Relaxed crystal structures

Ti7Si3 (Im-3m), relaxed in r2SCAN:
{"group": "Im-3m", "cell": {"a": 8.746}, "sites": [["Ti", "12d", 0.25, 0, 0.5], ["Ti", "16f", 0.1686, 0.1686, 0.1686], ["Si", "12e", 0.345, 0, 0]]}

Ti7Si3 (P63mc), relaxed in r2SCAN:
{"group": "P6_3mc", "cell": {"a": 8.56, "c": 5.063}, "sites": [["Ti", "2b", "1/3", "2/3", 0.03], ["Ti", "6c", 0.1251, 0.8749, 0.205], ["Ti", "6c", 0.5287, 0.4713, -0.0827], ["Si", "6c", 0.8072, 0.1928, 0.2222]]}

Ti7Si3 (Fmmm), relaxed in r2SCAN:
{"group": "Fmmm", "cell": {"a": 4.903, "b": 8.623, "c": 89.146}, "sites": [["Ti", "8h", 0, 0.3328, 0], ["Ti", "8i", 0, 0, 0.0151], ["Ti", "16m", 0, 0.3412, 0.0304], ["Ti", "8i", 0, 0, 0.045], ["Ti", "8i", 0, 0, 0.5644], ["Ti", "16m", 0, 0.1544, 0.0792], ["Ti", "8i", 0, 0, 0.5942], ["Ti", "8i", 0, 0, 0.1131], ["Ti", "16m", 0, 0.3458, 0.128], ["Ti", "8i", 0, 0, 0.143], ["Ti", "8i", 0, 0, 0.6619], ["Ti", "16m", 0, 0.1541, 0.1768], ["Ti", "8i", 0, 0, 0.6917], ["Ti", "8i", 0, 0, 0.2107], ["Ti", "16m", 0, 0.3458, 0.2256], ["Ti", "8i", 0, 0, 0.2405], ["Si", "16j", 0.25, 0.25, 0.0549], ["Si", "16j", 0.25, 0.25, 0.1036], ["Si", "16j", 0.25, 0.25, 0.1524], ["Si", "16j", 0.25, 0.25, 0.2012], ["Si", "8f", 0.25, 0.25, 0.25]]}

Ti7Si3 (I4), relaxed in r2SCAN:
{"group": "I4", "cell": {"a": 13.734, "c": 4.98}, "sites": [["Ti", "8c", 0.1927, 0.23, -0.0004], ["Ti", "8c", 0.5929, 0.0293, 0], ["Ti", "8c", 0.995, 0.8262, -0.0105], ["Ti", "8c", 0.3905, 0.6355, 0.0099], ["Ti", "8c", 0.7921, 0.4338, 0.0014], ["Ti", "2a", 0, 0, 0.2489], ["Si", "2a", 0, 0, 0.749], ["Si", "8c", 0.3976, 0.8032, 0.2503], ["Si", "8c", 0.3981, 0.8023, 0.7501]]}

Ti7Si3 (Cmme), relaxed in r2SCAN:
{"group": "Cmme", "cell": {"a": 4.904, "b": 8.709, "c": 14.6}, "sites": [["Ti", "4g", 0, 0.25, 0.0569], ["Ti", "8m", 0, 0.5966, 0.1482], ["Ti", "4g", 0, 0.25, 0.242], ["Ti", "4g", 0, 0.25, 0.6395], ["Ti", "8m", 0, 0.1036, 0.4423], ["Si", "4a", 0.25, 0, 0], ["Si", "8l", 0.25, 0, 0.2962]]}

Ti7Si3 (P-1), relaxed in r2SCAN:
{"group": "P-1", "cell": {"a": 4.991, "b": 5.007, "c": 25.902, "alpha": 87.07, "beta": 85.95, "gamma": 75.91}, "sites": [["Ti", "2i", 0.0199, 0.1554, 0.0766], ["Ti", "2i", 0.0524, 0.2481, 0.5226], ["Ti", "2i", 0.0831, 0.2617, 0.4029], ["Ti", "2i", 0.0595, 0.319, 0.9624], ["Ti", "2i", 0.1117, 0.3541, 0.8473], ["Ti", "2i", 0.2297, 0.0103, 0.3003], ["Ti", "2i", 0.2616, 0.0247, 0.1812], ["Ti", "2i", 0.2603, 0.1033, 0.7456], ["Ti", "2i", 0.2913, 0.1162, 0.626], ["Ti", "2i", 0.3645, 0.5186, 0.2252], ["Ti", "2i", 0.3982, 0.5237, 0.1049], ["Ti", "2i", 0.3954, 0.6118, 0.6708], ["Ti", "2i", 0.4271, 0.7675, 0.998], ["Ti", "2i", 0.4267, 0.6257, 0.5514], ["Si", "2i", 0.0717, 0.5447, 0.3143], ["Si", "2i", 0.1031, 0.6382, 0.7596], ["Si", "2i", 0.2416, 0.7271, 0.3887], ["Si", "2i", 0.272, 0.8204, 0.8345], ["Si", "2i", 0.4146, 0.9089, 0.4628], ["Si", "2i", 0.4545, 0.015, 0.909]]}
